Relaxed surfaces of MoS2 (P31m)

Miller indices refer to the conventional cell with roughly a = 5.6 Å, c = 6.0 Å. A slab's termination, or an adsorbate's site, needn't be the most stable one. Unless it was free, the lattice is the bulk crystal's, which may come from another functional.

A (0001) slab (9 Mo and 18 S atoms), relaxed in r2SCAN+rVV10 with the first 9 atoms held:
27
Lattice="5.6151 0 0 -2.8076 4.8628 0 0 0 29.8789" pbc="T T F"
S 3.832 0 13.35
S 0.891 1.544 13.35
S -1.916 3.319 13.35
Mo 2.161 0 14.904
Mo -1.081 1.872 14.904
Mo 1.727 2.991 14.904
S 0 0 16.097
S 2.808 1.621 16.529
S 0 3.242 16.529
S 3.824 0 7.281
S 0.896 1.551 7.281
S -1.912 3.312 7.281
Mo 2.161 0 8.842
Mo -1.081 1.872 8.842
Mo 1.727 2.991 8.842
S 0 0 10.021
S 2.808 1.621 10.468
S 0 3.242 10.468
S 3.833 0 19.416
S 0.891 1.543 19.416
S -1.917 3.32 19.416
Mo 2.163 0 20.97
Mo -1.082 1.874 20.97
Mo 1.726 2.989 20.97
S 0 0 22.165
S 2.808 1.621 22.599
S 0 3.242 22.599

A (10-10) slab (18 Mo and 36 S atoms), relaxed in r2SCAN+rVV10:
54
Lattice="5.6151 0 0 0 12.1194 0 0 0 29.1685" pbc="T T F"
S 0.198 0.98 6.756
S 3.666 10.969 6.96
Mo 1.904 12.086 7.648
S 2.993 7.231 8.491
S 0.762 4.831 8.606
S 0.808 10.438 8.817
S 2.905 1.624 8.882
Mo 4.701 12.106 9.146
Mo 4.66 6.079 9.393
Mo 1.691 0.027 10.31
S 0.013 1.693 10.47
Mo 1.578 5.95 10.54
S 0.02 7.73 10.625
S 3.746 10.638 10.556
S 3.682 4.529 10.666
Mo 4.976 0.062 12.093
S 2.805 1.268 12.112
S 2.821 7.33 12.104
S 1.039 10.606 12.125
S 0.999 4.427 12.219
Mo 4.967 6.075 12.191
S 3.709 4.539 13.748
S 3.72 10.635 13.658
S 5.595 1.657 13.76
S 5.611 7.708 13.805
Mo 1.722 0.047 13.979
Mo 1.755 6.08 14.022
Mo 4.562 0.021 15.146
Mo 4.53 6.106 15.19
S 2.803 1.648 15.364
S 2.788 7.717 15.408
S 0.902 10.598 15.42
S 0.912 4.575 15.51
S 3.807 10.486 16.95
Mo 2.16 0.016 16.977
S 3.847 4.547 17.043
S 0.014 1.271 17.064
Mo 2.169 6.121 17.076
S 5.613 7.327 17.057
S 2.828 1.67 18.543
S 0.874 10.588 18.503
S 0.938 4.578 18.613
Mo 4.385 12.01 18.628
S 2.821 7.753 18.699
Mo 4.499 6.086 18.858
Mo 1.852 0.019 19.775
Mo 1.893 6.046 20.022
S 0.098 7.684 20.286
S 3.616 4.378 20.352
S 3.57 10.891 20.563
S 0.185 1.171 20.678
Mo 4.711 6.026 21.521
S 0.859 4.91 22.209
S 3.005 7.039 22.413

A (2-1-13) slab (21 Mo and 42 S atoms), relaxed in r2SCAN+rVV10 with the first 27 atoms held:
63
Lattice="9.7257 0 0 4.8628 10.376 0 0 0 28.1178" pbc="T T F"
S 6.407 7.731 12.209
S 13.044 7.731 12.209
S 4.863 1.962 12.279
S 9.726 7.623 12.287
Mo 6.735 10.239 12.319
Mo 12.717 10.239 12.319
S 1.621 2.214 12.63
S 8.105 2.214 12.63
Mo 9.726 9.887 12.573
S 8.182 5.452 13.849
S 11.27 5.452 13.849
S 4.863 5.344 13.926
S 4.863 10.059 13.918
Mo 7.854 7.96 13.959
Mo 11.597 7.96 13.959
Mo 4.863 7.608 14.212
S 8.105 10.311 14.269
S 11.347 10.311 14.269
S 3.319 3.173 15.488
S 6.407 3.173 15.488
S 9.726 3.064 15.566
Mo 2.991 5.681 15.598
Mo 6.735 5.681 15.598
S 9.726 7.78 15.558
Mo 9.726 5.329 15.852
S 6.484 8.032 15.909
S 12.968 8.032 15.909
S 9.726 4.529 7.633
S 3.305 4.922 7.654
S 6.421 4.922 7.654
S 1.568 1.738 8.859
S 8.157 1.738 8.859
S 4.863 1.827 9.006
Mo 7.907 4.008 9.083
Mo 11.545 4.008 9.083
Mo 4.863 4.022 9.269
S 8.179 9.984 10.566
S 11.272 9.984 10.566
Mo 2.982 2.096 10.704
Mo 6.743 2.096 10.704
S 9.726 4.433 10.66
S 4.863 9.925 10.657
Mo 9.726 1.822 10.867
S 3.239 4.483 10.949
S 6.486 4.483 10.949
S 4.863 0.74 17.041
S 1.623 0.858 17.239
S 8.103 0.858 17.239
Mo 1.822 3.414 17.172
Mo 7.904 3.414 17.172
S 4.863 5.542 17.224
Mo 4.863 3.113 17.455
S 8.085 5.763 17.549
S 11.366 5.763 17.549
Mo 3.422 1.217 18.822
Mo 6.304 1.217 18.822
Mo 9.726 1.24 19.035
S 9.726 3.456 19.085
S 3.234 3.475 19.16
S 6.492 3.475 19.16
S 1.633 0.403 20.346
S 8.093 0.403 20.346
S 4.863 0.53 20.511

A (10-13) slab (18 Mo and 36 S atoms), relaxed in r2SCAN+rVV10 with the first 23 atoms held:
54
Lattice="5.6151 0 0 2.8076 15.797 0 0 0 28.0867" pbc="T T F"
S 3.699 7.121 11.613
Mo 7.342 10.872 11.738
S 6.507 5.482 12.294
Mo 4.969 9.143 12.456
S 2.808 12.761 12.713
S 3.832 4.056 12.886
Mo 1.727 7.415 13.174
S 5.615 11.264 13.335
S 0.891 2.63 13.478
Mo 4.534 6.381 13.604
S 2.808 9.601 13.558
S 3.699 0.991 14.159
Mo 2.161 4.652 14.322
S 5.615 8.27 14.579
S 3.832 15.362 14.752
Mo 4.534 2.924 15.04
S 2.808 6.773 15.201
S 6.507 13.936 15.344
S 5.615 5.11 15.423
Mo 1.727 1.89 15.469
S 3.699 12.297 16.025
Mo 4.969 0.162 16.187
S 2.808 3.779 16.444
S 3.647 2.223 7.578
S 0.787 0.25 7.754
S 6.539 14.508 8.59
Mo 1.875 1.959 8.848
S 3.822 13.033 9.147
Mo 4.679 0.575 9.427
S 5.784 3.148 9.495
S 6.512 11.62 9.75
Mo 4.492 15.306 9.889
S 3.708 9.981 10.422
Mo 7.775 13.662 10.598
S 2.882 1.426 10.841
S 6.634 8.546 11.015
Mo 4.546 11.907 11.309
S 2.808 15.773 11.494
S 5.609 14.105 11.708
S 6.601 10.867 16.467
Mo 4.496 14.249 16.9
S 5.615 2.282 17.071
S 3.676 9.465 17.141
S 2.803 0.62 17.297
Mo 7.384 13.172 17.305
Mo 4.967 11.453 18.018
S 6.371 7.666 18.175
S 2.78 15.073 18.32
Mo 7.184 9.881 18.497
S 5.614 13.573 18.9
Mo 4.656 8.854 19.05
S 2.813 11.846 19.206
S 5.635 10.607 20.139
S 2.981 8.371 20.402
